Relaxed structures: I-43d Cu15Si4(110) on R-3c GaF3(10-14)

1 cell of Cu15Si4(110) on 2 of GaF3(10-14), with [1-11] along [3-2-1-1]; the film is strained by +4.7% and +0.7% in the plane and −1.7% along its normal. The learned potential PET-MAD placed the film on the substrate, for up to three pairs of terminations. DFT then relaxed up to 6 Å on each side of the interface, with the rest of the substrate held and the rest of the film rigid, and the same atoms of each slab alone.

The interface (60 Cu, 84 F, 28 Ga and 16 Si atoms), relaxed in r2SCAN+rVV10:
188
Lattice="4.8291 7.1002 0 -4.8291 7.1002 0 0 0 46.08" pbc="T T F"
F -0.917 1.962 7.117
F 0.884 5.488 7.082
F -0.917 9.062 7.117
F 0.884 12.588 7.082
Ga -0.052 1.603 8.57
Ga 0.054 5.149 8.561
Ga -0.052 8.704 8.57
Ga 0.054 12.249 8.561
F 0.667 3.361 8.668
F -0.652 6.912 8.666
F 4.177 6.912 8.666
F 0.667 10.461 8.668
F -1.53 4.604 9.407
F -3.294 8.147 9.407
F 1.535 8.147 9.407
F -1.53 11.704 9.407
F -0.934 1.953 10.19
F 0.94 5.499 10.178
F -0.934 9.053 10.19
F 0.94 12.599 10.178
F 1.767 3.12 11.127
Ga -2.388 4.882 11.104
Ga 2.441 4.882 11.104
F -1.77 6.668 11.13
F 3.059 6.668 11.13
Ga -2.442 8.433 11.104
Ga 2.387 8.433 11.104
F 1.767 10.22 11.127
F -0.858 4.313 12.028
F -3.967 7.862 12.033
F 0.863 7.861 12.033
F -0.858 11.413 12.028
F -3.293 5.193 12.747
F 1.536 5.193 12.747
F -1.536 8.743 12.747
F 3.293 8.743 12.747
Ga 0 1.063 13.689
F 0.657 2.838 13.689
Ga 0 4.613 13.689
F -0.657 6.388 13.689
F 4.172 6.388 13.689
Ga 0 8.163 13.689
F 0.657 9.938 13.689
Ga 0 11.713 13.689
F -1.536 4.033 14.631
F -3.293 7.583 14.631
F 1.536 7.583 14.631
F -1.536 11.133 14.631
F -0.879 1.377 15.336
F 0.879 4.927 15.336
F -0.879 8.477 15.336
F 0.879 12.027 15.336
Ga -2.415 4.347 16.278
Ga 2.415 4.347 16.278
F -1.757 6.122 16.278
F 3.072 6.122 16.278
Ga -2.415 7.897 16.278
Ga 2.415 7.897 16.278
F -3.072 9.672 16.278
F 1.757 9.672 16.278
F -0.879 3.767 17.22
F -3.951 7.317 17.22
F 0.879 7.317 17.22
F -0.879 10.867 17.22
F 1.536 4.661 17.925
F -1.536 8.211 17.925
F 3.293 8.211 17.925
F 1.536 11.762 17.925
Ga 0 0.531 18.867
F 0.657 2.306 18.867
Ga 0 4.081 18.867
F -0.657 5.856 18.867
Ga 0 7.631 18.867
F 0.657 9.407 18.867
Ga 0 11.182 18.867
F -0.657 12.957 18.867
F -3.263 7.069 19.752
F 1.552 7.065 19.776
F -1.525 10.623 19.843
F -1.463 3.522 19.94
F 0.886 4.428 20.494
F -0.857 7.966 20.515
F 3.971 7.957 20.51
F 0.939 11.469 20.483
F 3.077 5.608 21.441
Ga -2.413 7.402 21.388
Ga 2.432 7.378 21.405
F -3.114 9.152 21.431
Ga 2.364 3.84 21.47
F -1.77 5.636 21.491
F 1.809 9.146 21.486
Ga -2.399 3.842 21.575
F -4.008 6.784 22.206
F 0.862 6.775 22.282
F -0.975 10.359 22.43
F -1.031 3.327 22.77
F 1.459 4.172 23.088
F 3.238 7.581 23.114
F -1.626 7.792 23.078
F 1.311 11.296 23.051
Ga -0.036 7.166 23.838
Ga 0.011 14.016 23.834
F -0.883 5.566 24.049
F 0.598 8.896 23.964
Ga -0.158 10.639 24.11
F -0.87 12.436 24.201
Ga 0.066 3.833 24.417
F 0.362 1.49 24.458
F -3.389 6.332 24.815
F -1.53 10.002 25.131
F 1.096 6.754 25.191
F 0.997 10.905 25.555
Cu 0.804 1.315 26.532
Cu -3.529 5.719 26.702
Cu 0.498 3.841 26.773
Cu 1.647 9.655 26.988
Cu 0.461 6.41 27.095
Cu -2.083 9.856 27.233
Cu -1.882 7.258 27.633
Cu 4.089 6.788 27.661
Si -1.021 2.169 27.823
Cu -1.508 4.718 27.905
Si 2.175 5.055 28.218
Si -0.179 8.727 28.242
Cu -0.316 11.353 28.243
Cu 2.042 7.729 28.64
Cu -3.83 8.253 28.91
Si -3.468 5.769 28.977
Cu 0.403 3.579 29.224
Cu 1.792 10.191 29.288
Cu 0.227 6.187 29.417
Cu -1.806 10.005 29.666
Cu 3.674 6.095 29.894
Cu -1.832 7.439 30.111
Cu -1.051 1.737 30.194
Cu -1.741 4.875 30.376
Cu 0.212 8.722 30.614
Cu 1.783 4.784 30.825
Cu 0.388 11.433 30.853
Si 1.306 2.156 31.146
Cu -3.993 6.84 31.156
Cu 2.086 7.277 31.41
Si -0.262 6.354 31.732
Si 2.145 9.882 31.686
Cu -0.314 3.746 32.008
Cu -1.521 10.354 32.198
Si 3.72 5.691 32.28
Cu -0.663 1.296 32.544
Cu -2.001 7.877 32.536
Cu -2.243 5.216 32.706
Cu 0.643 8.423 33.054
Cu 1.348 5.359 33.193
Cu 0.554 11.052 33.361
Cu 1.348 2.538 33.524
Cu -4.176 6.588 33.668
Cu 2.595 9.788 34.012
Cu 2.823 7.119 34.116
Cu -0.644 6.607 34.159
Si -1.096 9.322 34.401
Cu -1.545 11.698 34.441
Cu -0.326 4.155 34.701
Si -0.253 1.555 35.048
Si -2.694 5.091 35.027
Cu -2.703 7.718 35.25
Cu 0.922 8.271 35.528
Si 1.261 5.807 35.572
Cu 1.643 3.024 35.911
Cu 0.428 10.728 35.904
Cu 0.25 13.368 36.055
Cu -1.837 3.06 36.377
Cu -1.094 6.051 36.476
Cu 3.016 7.501 36.535
Cu -1.118 8.942 36.734
Cu 3.06 4.902 36.8
Cu 0.069 1.777 37.596
Cu 0.469 4.394 37.65
Cu -3.166 4.935 37.703
Cu 0.882 6.879 37.792
Si 1.255 9.315 37.887
Cu -2.849 7.373 37.992
Si -2.668 9.911 38.353
Si -0.3 13.406 38.373
Cu -0.441 10.835 38.503
Cu -1.549 3.424 38.758
Si -1.098 5.85 38.858
Cu 2.895 7.932 38.906
Cu 2.445 5.293 39.042
Cu -0.774 8.28 38.99

The strained slab of I-43d Cu15Si4(110) alone (60 Cu and 16 Si atoms), relaxed in r2SCAN+rVV10:
76
Lattice="4.8291 7.1002 0 -4.8291 7.1002 0 0 0 25.6" pbc="T T F"
Cu 0.811 1.284 6.567
Cu -3.582 5.598 6.719
Cu 0.541 3.83 6.976
Cu 1.527 10.038 7.027
Cu 0.288 6.356 7.175
Cu -2.172 9.819 7.371
Cu -1.99 7.259 7.52
Cu 4.101 6.803 7.625
Si -1.077 2.206 7.701
Cu -1.582 4.714 7.836
Si 2.181 5.113 8.136
Si -0.214 8.722 8.137
Cu -0.329 11.351 8.11
Cu 1.993 7.778 8.443
Si -3.523 5.82 9.012
Cu -3.818 8.325 8.954
Cu 1.869 10.221 9.333
Cu 0.21 3.603 9.387
Cu 0.337 6.215 9.511
Cu -1.712 10.05 9.726
Cu 3.671 6.078 9.857
Cu -1.791 7.482 10.038
Cu -1.104 1.627 10.117
Cu -1.751 4.976 10.346
Cu 0.274 8.737 10.539
Cu 1.807 4.761 10.813
Cu 0.389 11.445 10.845
Si 1.31 2.196 11.145
Cu -3.978 6.866 11.161
Cu 2.076 7.264 11.411
Si -0.28 6.383 11.745
Si 2.157 9.879 11.681
Cu -0.325 3.772 11.991
Cu -1.532 10.381 12.181
Si 3.709 5.718 12.263
Cu -0.674 1.322 12.527
Cu -2.012 7.903 12.519
Cu -2.253 5.243 12.689
Cu 0.632 8.45 13.037
Cu 1.338 5.385 13.176
Cu 0.544 11.079 13.344
Cu 1.337 2.565 13.507
Cu -4.187 6.615 13.651
Cu 2.585 9.815 13.995
Cu -0.654 6.634 14.142
Cu 2.813 7.146 14.099
Si -1.106 9.349 14.384
Cu -1.556 11.725 14.424
Cu -0.336 4.181 14.684
Si -0.263 1.582 15.031
Si -2.704 5.118 15.01
Cu -2.714 7.745 15.233
Cu 0.911 8.298 15.511
Si 1.25 5.834 15.555
Cu 1.633 3.051 15.894
Cu 0.417 10.755 15.887
Cu 0.24 13.395 16.038
Cu -1.847 3.087 16.36
Cu -1.104 6.077 16.459
Cu 3.006 7.528 16.518
Cu -1.129 8.968 16.717
Cu 3.049 4.929 16.783
Cu 0.059 1.803 17.579
Cu 0.459 4.421 17.633
Cu -3.176 4.962 17.686
Cu 0.872 6.906 17.775
Si 1.245 9.342 17.87
Cu -2.859 7.4 17.975
Si -2.678 9.938 18.336
Si -0.31 13.433 18.356
Cu -0.451 10.862 18.486
Cu -1.559 3.451 18.741
Si -1.108 5.876 18.841
Cu 2.885 7.959 18.889
Cu 2.434 5.32 19.025
Cu -0.785 8.306 18.973

The interface (60 Cu, 84 F, 28 Ga and 16 Si atoms), relaxed in r2SCAN+rVV10:
188
Lattice="4.8291 7.1002 0 -4.8291 7.1002 0 0 0 46.08" pbc="T T F"
F -0.917 1.962 7.044
F 0.884 5.488 7.009
F -0.917 9.062 7.044
F 0.884 12.588 7.009
Ga -0.052 1.603 8.498
Ga 0.054 5.149 8.488
Ga -0.052 8.704 8.498
Ga 0.054 12.249 8.488
F 0.667 3.361 8.595
F -0.652 6.912 8.594
F 4.177 6.912 8.594
F 0.667 10.461 8.595
F -1.53 4.604 9.335
F -3.294 8.147 9.334
F 1.535 8.147 9.334
F -1.53 11.704 9.335
F -0.934 1.953 10.117
F 0.94 5.499 10.105
F -0.934 9.053 10.117
F 0.94 12.599 10.105
Ga -2.388 4.882 11.032
Ga 2.441 4.882 11.032
Ga -2.442 8.433 11.031
Ga 2.387 8.433 11.031
F 1.767 3.12 11.055
F -1.77 6.668 11.057
F 3.059 6.668 11.057
F 1.767 10.22 11.055
F -0.858 4.313 11.956
F -3.967 7.862 11.961
F 0.863 7.861 11.961
F -0.858 11.413 11.956
F -3.293 5.193 12.675
F 1.536 5.193 12.675
F -1.536 8.743 12.675
F 3.293 8.743 12.675
Ga 0 1.063 13.617
F 0.657 2.838 13.617
Ga 0 4.613 13.617
F -0.657 6.388 13.617
F 4.172 6.388 13.617
Ga 0 8.163 13.617
F 0.657 9.938 13.617
Ga 0 11.713 13.617
F -1.536 4.033 14.559
F -3.293 7.583 14.559
F 1.536 7.583 14.559
F -1.536 11.133 14.559
F -0.879 1.377 15.264
F 0.879 4.927 15.264
F -0.879 8.477 15.264
F 0.879 12.027 15.264
Ga -2.415 4.347 16.206
Ga 2.415 4.347 16.206
F -1.757 6.122 16.206
F 3.072 6.122 16.206
Ga -2.415 7.897 16.206
Ga 2.415 7.897 16.206
F -3.072 9.672 16.206
F 1.757 9.672 16.206
F -0.879 3.767 17.148
F -3.951 7.317 17.148
F 0.879 7.317 17.148
F -0.879 10.867 17.148
F 1.536 4.661 17.852
F -1.536 8.211 17.852
F 3.293 8.211 17.852
F 1.536 11.762 17.852
Ga 0 0.531 18.794
F 0.657 2.306 18.794
Ga 0 4.081 18.794
F -0.657 5.856 18.794
Ga 0 7.631 18.794
F 0.657 9.407 18.794
Ga 0 11.182 18.794
F -0.657 12.957 18.794
F -1.558 3.506 19.685
F -1.568 10.622 19.681
F -3.297 7.074 19.759
F 1.509 7.071 19.782
F 3.904 7.904 20.443
F -0.891 7.967 20.42
F 0.87 11.51 20.429
F 0.843 4.391 20.457
Ga -2.418 3.831 21.32
Ga 2.397 3.812 21.322
F -1.742 5.582 21.344
F 3.02 5.582 21.419
Ga -2.359 7.376 21.409
F -3.068 9.146 21.387
F 1.757 9.174 21.386
Ga 2.381 7.375 21.463
F -0.823 10.295 22.105
F -0.871 3.16 22.195
F -3.928 6.801 22.263
F 0.886 6.921 22.435
F 1.604 4.041 23.047
F -1.486 7.696 23.046
F 1.571 11.231 23.013
F 3.42 7.667 23.087
Ga -0.024 10.58 23.73
Ga -0.018 3.523 23.776
F -0.555 5.28 23.848
Ga -4.689 7.049 23.956
F -0.579 12.357 23.995
F 0.655 1.811 24.094
F 0.816 8.962 24.085
Ga -0.038 7.12 24.276
F 1.642 6.428 24.763
F -1.382 10.022 24.777
F -3.311 6.469 24.898
F -1.295 3.259 25.052
Cu 2.649 6.533 26.412
Cu 2.957 9.142 26.63
Si -0.911 7.145 26.659
Cu -0.604 9.624 26.65
Cu -1.46 4.72 26.841
Si -0.201 0.493 27.242
Cu -0.319 12.134 27.196
Si 2.252 4.131 27.366
Cu -2.75 8.695 27.559
Si 1.377 10.606 27.797
Cu -3.037 6.275 27.873
Cu 1.002 8.177 27.862
Cu 0.536 5.703 28.038
Cu 0.202 3.086 28.075
Cu 3.09 6.285 28.735
Cu -1.007 10.226 28.891
Cu 3.109 8.873 29.023
Cu -1.034 7.43 29.066
Cu -1.73 4.442 29.237
Cu 0.317 0.49 29.56
Cu 1.772 4.393 29.75
Cu 0.518 12.094 29.701
Si 1.363 7.152 30.06
Cu 1.037 9.635 30.101
Cu -2.647 9.069 30.334
Si -0.171 2.922 30.554
Si -2.604 6.483 30.575
Cu -0.236 5.517 30.911
Cu 3.385 5.978 31.138
Si -1.01 10.682 31.199
Cu -0.565 7.993 31.408
Cu 2.93 8.485 31.478
Cu -2.126 4.048 31.623
Cu -4.097 7.941 31.946
Cu 1.437 3.906 32.085
Cu 0.643 12.413 32.253
Cu 1.437 6.726 32.416
Cu 0.742 9.777 32.56
Cu -2.145 6.577 32.904
Cu -0.572 2.668 33.067
Cu -1.908 9.251 33.075
Si 3.808 7.058 33.334
Cu -1.439 11.732 33.415
Cu -0.213 5.116 33.603
Si -2.591 4.172 33.936
Si -0.177 7.723 33.903
Cu 2.179 8.619 34.201
Cu -3.875 8.189 34.404
Si 1.401 3.523 34.45
Cu 1.915 6.152 34.789
Cu 0.47 12.797 34.768
Cu 0.329 10.087 35.029
Cu -1.658 6.274 35.263
Cu -1.026 3.041 35.453
Cu -1.726 8.813 35.523
Cu 3.8 7.463 35.75
Cu -1.669 11.397 35.89
Cu 0.392 7.587 36.121
Cu 0.371 4.946 36.222
Cu -2.915 4.438 36.294
Cu 1.064 2.513 36.609
Si -3.422 7.17 36.581
Cu 2.106 9.117 37.127
Si 2.287 6.439 37.422
Si -0.084 10.088 37.437
Cu -0.223 12.698 37.47
Cu -1.457 6.054 37.775
Si -0.978 3.56 37.887
Cu -0.651 1.037 38.017
Cu -1.856 8.603 38.031
Cu -2.039 11.154 38.273
Cu 0.421 7.688 38.452
Cu 0.66 5.154 38.644
Cu 1.64 11.407 38.612
Cu -3.482 6.959 38.881
Cu 0.929 2.629 39.009

The strained slab of I-43d Cu15Si4(110) alone (60 Cu and 16 Si atoms), relaxed in r2SCAN+rVV10:
76
Lattice="4.8291 7.1002 0 -4.8291 7.1002 0 0 0 25.6" pbc="T T F"
Cu 2.534 6.624 6.587
Cu -0.664 9.618 6.615
Cu 2.988 9.259 6.719
Si -0.966 7.181 6.772
Cu -1.447 4.763 6.859
Cu -0.341 12.182 7.113
Si -0.202 0.532 7.227
Si 2.275 4.127 7.247
Cu -2.744 8.727 7.604
Si 1.365 10.675 7.712
Cu 0.963 8.229 7.841
Cu -3.063 6.289 7.878
Cu 0.164 3.107 8.01
Cu 0.585 5.72 7.997
Cu 3.175 6.23 8.824
Cu -0.993 10.258 8.875
Cu -1.012 7.372 9.139
Cu 3.11 8.802 9.081
Cu -1.734 4.402 9.251
Cu -4.468 7.627 9.55
Cu 1.758 4.334 9.696
Cu 0.535 12.089 9.694
Si 1.368 7.14 10.038
Cu 1.048 9.635 10.083
Cu -2.601 9.048 10.358
Si -0.158 2.89 10.553
Si -2.607 6.455 10.6
Cu -0.21 5.48 10.917
Cu 3.379 5.93 11.181
Si -0.984 10.66 11.197
Cu -0.537 7.955 11.445
Cu 2.923 8.465 11.507
Cu -2.113 4.024 11.63
Cu -4.083 7.917 11.951
Cu 1.451 3.882 12.091
Cu 0.657 12.389 12.259
Cu 1.451 6.702 12.422
Cu 0.756 9.752 12.566
Cu -2.131 6.553 12.909
Cu -0.558 2.644 13.072
Cu -1.894 9.227 13.081
Si 3.822 7.034 13.34
Cu -1.425 11.708 13.421
Cu -0.199 5.092 13.608
Si -2.577 4.148 13.942
Si -0.163 7.699 13.908
Cu 2.193 8.595 14.207
Cu -3.861 8.165 14.41
Si 1.415 3.499 14.456
Cu 1.929 6.128 14.795
Cu 0.483 12.773 14.773
Cu 0.343 10.063 15.035
Cu -1.644 6.25 15.268
Cu -1.012 3.017 15.459
Cu -1.712 8.789 15.528
Cu 3.814 7.439 15.756
Cu -1.655 11.373 15.896
Cu 0.405 7.563 16.126
Cu 0.385 4.922 16.228
Cu -2.901 4.413 16.299
Cu 1.078 2.489 16.615
Si -3.408 7.146 16.587
Cu 2.12 9.093 17.133
Si 2.301 6.415 17.428
Si -0.07 10.063 17.443
Cu -0.209 12.674 17.476
Cu -1.444 6.03 17.781
Si -0.965 3.536 17.893
Cu -0.637 1.013 18.022
Cu -1.843 8.579 18.036
Cu -2.025 11.13 18.279
Cu 0.435 7.664 18.458
Cu 0.674 5.13 18.65
Cu 1.654 11.383 18.618
Cu -3.468 6.935 18.887
Cu 0.943 2.605 19.014

The interface (60 Cu, 84 F, 28 Ga and 16 Si atoms), relaxed in r2SCAN+rVV10:
188
Lattice="4.8291 7.1002 0 -4.8291 7.1002 0 0 0 46.08" pbc="T T F"
F -0.917 1.962 7.115
F 0.884 5.488 7.081
F -0.917 9.062 7.115
F 0.884 12.588 7.081
Ga -0.052 1.603 8.569
Ga 0.054 5.149 8.559
Ga -0.052 8.704 8.569
Ga 0.054 12.249 8.559
F 0.667 3.361 8.667
F -0.652 6.912 8.665
F 4.177 6.912 8.665
F 0.667 10.461 8.667
F -1.53 4.604 9.406
F -3.294 8.147 9.405
F 1.535 8.147 9.405
F -1.53 11.704 9.406
F -0.934 1.953 10.188
F 0.94 5.499 10.176
F -0.934 9.053 10.188
F 0.94 12.599 10.176
F 1.767 3.12 11.126
Ga -2.388 4.882 11.103
Ga 2.441 4.882 11.103
F -1.77 6.668 11.129
F 3.059 6.668 11.129
Ga -2.442 8.433 11.103
Ga 2.387 8.433 11.103
F 1.767 10.22 11.126
F -0.858 4.313 12.027
F -3.967 7.862 12.032
F 0.863 7.861 12.032
F -0.858 11.413 12.027
F -3.293 5.193 12.746
F 1.536 5.193 12.746
F -1.536 8.743 12.746
F 3.293 8.743 12.746
Ga 0 1.063 13.688
F 0.657 2.838 13.688
Ga 0 4.613 13.688
F -0.657 6.388 13.688
F 4.172 6.388 13.688
Ga 0 8.163 13.688
F 0.657 9.938 13.688
Ga 0 11.713 13.688
F -1.536 4.033 14.63
F -3.293 7.583 14.63
F 1.536 7.583 14.63
F -1.536 11.133 14.63
F -0.879 1.377 15.335
F 0.879 4.927 15.335
F -0.879 8.477 15.335
F 0.879 12.027 15.335
Ga -2.415 4.347 16.277
Ga 2.415 4.347 16.277
F -1.757 6.122 16.277
F 3.072 6.122 16.277
Ga -2.415 7.897 16.277
Ga 2.415 7.897 16.277
F -3.072 9.672 16.277
F 1.757 9.672 16.277
F -0.879 3.767 17.219
F -3.951 7.317 17.219
F 0.879 7.317 17.219
F -0.879 10.867 17.219
F 1.536 4.661 17.924
F -1.536 8.211 17.924
F 3.293 8.211 17.924
F 1.536 11.762 17.924
Ga 0 0.531 18.866
F 0.657 2.306 18.866
Ga 0 4.081 18.866
F -0.657 5.856 18.866
Ga 0 7.631 18.866
F 0.657 9.407 18.866
Ga 0 11.182 18.866
F -0.657 12.957 18.866
F -1.498 3.502 19.846
F -3.282 7.049 19.769
F 1.551 7.086 19.803
F -1.548 10.655 19.834
F 0.849 4.429 20.513
F 3.983 7.943 20.521
F -0.882 7.954 20.512
F 0.941 11.448 20.51
Ga -2.436 7.387 21.406
Ga 2.461 7.368 21.441
F -3.119 9.138 21.432
Ga -2.338 3.82 21.515
Ga 2.315 3.831 21.489
F -1.769 5.631 21.472
F 3.049 5.584 21.473
F 1.829 9.137 21.515
F 0.878 6.743 22.272
F -3.978 6.797 22.307
F -0.935 10.305 22.301
F -0.833 3.347 22.485
F -1.592 7.733 23.096
F 1.461 11.259 23.106
F 1.5 4.08 23.172
F 3.294 7.596 23.152
Ga -0.027 7.064 23.83
Ga -0.08 10.626 23.897
Ga -4.762 7.03 23.982
F 0.603 8.865 23.952
F -0.828 5.426 24.073
F -0.729 12.41 24.058
F 0.607 1.688 24.277
Ga -0.075 3.608 24.391
F -1.74 2.818 24.744
F -3.37 6.393 24.943
F 1.208 6.717 25.096
F -1.363 10.156 25.074
Cu 2.269 8.755 26.143
Cu 0.799 1.54 26.712
Cu -0.912 11.655 26.695
Si 0.57 4.002 26.827
Cu -0.266 8.952 26.903
Cu 0.151 6.468 26.976
Cu -3.674 6.083 27.07
Si 3.698 7.055 27.293
Si 1.302 10.691 27.33
Si -1.959 7.57 27.845
Cu -1.543 4.946 27.927
Cu -1.16 2.503 27.952
Cu -2.4 9.976 27.996
Cu 2.094 5.414 28.163
Cu 1.677 8.077 28.352
Cu 0.513 0.787 28.939
Cu -0.106 12.103 28.863
Cu -0.228 9.542 29.229
Cu 0.494 3.825 29.25
Cu -0.242 6.721 29.369
Cu 1.91 10.647 29.643
Cu -2.769 6.156 29.818
Cu 3.282 6.792 29.832
Cu -2.291 8.614 30.198
Si -1.904 11.131 30.161
Cu -1.073 2.077 30.503
Si -1.092 4.698 30.728
Si 1.326 8.254 30.718
Cu 1.299 5.654 31.023
Si -4.307 7.566 31.31
Cu 0.081 12.276 31.262
Cu 0.972 3.176 31.544
Cu -0.632 7.112 31.731
Cu -0.418 9.762 31.65
Cu 2.253 10.319 32.078
Cu 2.959 7.255 32.218
Cu -2.664 5.848 32.386
Cu 2.958 4.434 32.549
Cu -2.566 8.484 32.692
Cu -0.623 4.584 33.036
Cu -0.386 1.91 33.207
Cu 0.949 8.493 33.199
Si 0.5 11.203 33.467
Cu 0.083 13.629 33.548
Cu 1.309 6.044 33.735
Si 1.346 3.418 33.97
Si -1.01 7.05 34.03
Cu -1.126 9.647 34.355
Si 2.924 7.654 34.622
Cu 2.479 10.075 34.551
Cu 3.375 5.015 34.901
Cu -2.718 5.484 34.897
Cu -2.966 8.128 35.153
Cu -0.174 4.752 35.391
Cu 0.651 8.359 35.615
Cu -0.248 2.218 35.686
Cu 0.493 10.946 35.855
Cu -0.146 13.887 36.003
Cu 1.9 3.509 36.203
Cu 1.72 6.207 36.229
Cu -1.179 6.802 36.349
Si -1.897 3.863 36.753
Cu 2.704 8.394 37.107
Cu -1.14 9.253 37.288
Cu -3.429 5.618 37.505
Si -3.388 8.347 37.528
Si -0.945 11.818 37.566
Cu 0.085 5.183 37.896
Si 0.545 7.628 37.989
Cu 1.065 10.061 38.037
Cu -0.333 2.676 38.174
Cu 4.473 7.122 38.384
Cu 1.956 3.59 38.545
Cu 2.272 6.102 38.572
Cu -1.708 7.026 38.647
Cu -1.919 4.474 38.993

The strained slab of I-43d Cu15Si4(110) alone (60 Cu and 16 Si atoms), relaxed in r2SCAN+rVV10:
76
Lattice="4.8291 7.1002 0 -4.8291 7.1002 0 0 0 25.92" pbc="T T F"
Cu 2.015 8.556 6.612
Cu 0.869 1.671 6.995
Cu -0.85 11.768 6.962
Cu -0.317 9.124 7.076
Si 0.641 4.122 7.188
Cu 0.29 6.619 7.276
Cu -3.716 6.192 7.506
Si 1.354 10.767 7.459
Si 3.75 7.14 7.574
Cu -1.159 2.605 8.042
Cu -1.523 5.057 8.087
Si -1.907 7.628 8.086
Cu -2.314 10.074 8.268
Cu 2.152 5.48 8.493
Cu 1.852 8.015 8.88
Cu 0.545 0.996 9.241
Cu -0.087 11.857 9.178
Cu -0.178 9.36 9.489
Cu 0.493 3.851 9.551
Cu -0.263 6.686 9.663
Cu 1.962 10.613 9.822
Cu -2.817 6.162 10.055
Cu 3.507 6.684 10.156
Cu -2.264 8.621 10.497
Si -1.933 11.126 10.467
Cu -1.112 2.064 10.757
Si -1.118 4.721 11.021
Si 1.32 8.268 11.098
Cu 1.329 5.695 11.302
Si -4.293 7.582 11.593
Cu 0.124 12.251 11.566
Cu 0.96 3.191 11.833
Cu -0.428 9.778 11.916
Cu -0.627 7.134 12.018
Cu 2.258 10.34 12.366
Cu 2.964 7.276 12.505
Cu -2.659 5.869 12.673
Cu 2.963 4.455 12.836
Cu -2.561 8.505 12.98
Cu -0.619 4.605 13.324
Cu -0.382 1.931 13.495
Cu 0.954 8.514 13.487
Si 0.505 11.224 13.754
Cu 0.087 13.65 13.836
Cu 1.313 6.065 14.023
Si 1.35 3.44 14.258
Si -1.006 7.072 14.318
Cu -1.122 9.668 14.642
Cu 2.483 10.096 14.839
Si 2.929 7.676 14.909
Cu 3.379 5.036 15.189
Cu -2.713 5.506 15.184
Cu -2.961 8.149 15.44
Cu -0.169 4.773 15.679
Cu 0.655 8.38 15.903
Cu -0.243 2.239 15.973
Cu 0.497 10.967 16.143
Cu -0.142 13.908 16.291
Cu 1.905 3.53 16.491
Cu 1.725 6.228 16.516
Cu -1.175 6.823 16.637
Si -1.892 3.884 17.04
Cu 2.708 8.415 17.395
Cu -1.135 9.274 17.576
Cu -3.425 5.639 17.792
Si -3.383 8.368 17.815
Si -0.941 11.839 17.853
Cu 0.09 5.204 18.184
Si 0.55 7.649 18.276
Cu 1.069 10.082 18.324
Cu -0.329 2.697 18.462
Cu 4.477 7.143 18.672
Cu 1.961 3.611 18.833
Cu 2.277 6.123 18.86
Cu -1.703 7.047 18.934
Cu -1.914 4.496 19.28
